Relaxed crystal structures

Cr2Pt4Si (I4/mmm), relaxed in r2SCAN:
{"group": "I4/mmm", "cell": {"a": 3.935, "c": 27.061}, "sites": [["Cr", "4c", 0, 0.5, 0], ["Cr", "4e", 0, 0, 0.067], ["Pt", "4e", 0, 0, 0.4327], ["Pt", "8g", 0, 0.5, 0.1428], ["Si", "4e", 0, 0, 0.1953], ["Pt", "4d", 0, 0.5, 0.25]]}

CrPt3Si2 (P-62m), relaxed in r2SCAN:
{"group": "P-62m", "cell": {"a": 6.388, "c": 7.456}, "sites": [["Cr", "3f", 0.5926, 0, 0], ["Pt", "3g", 0.6177, 0, 0.5], ["Pt", "6i", 0.2667, 0, 0.2401], ["Si", "4h", "1/3", "2/3", 0.2739], ["Si", "1a", 0, 0, 0], ["Si", "1b", 0, 0, 0.5]]}
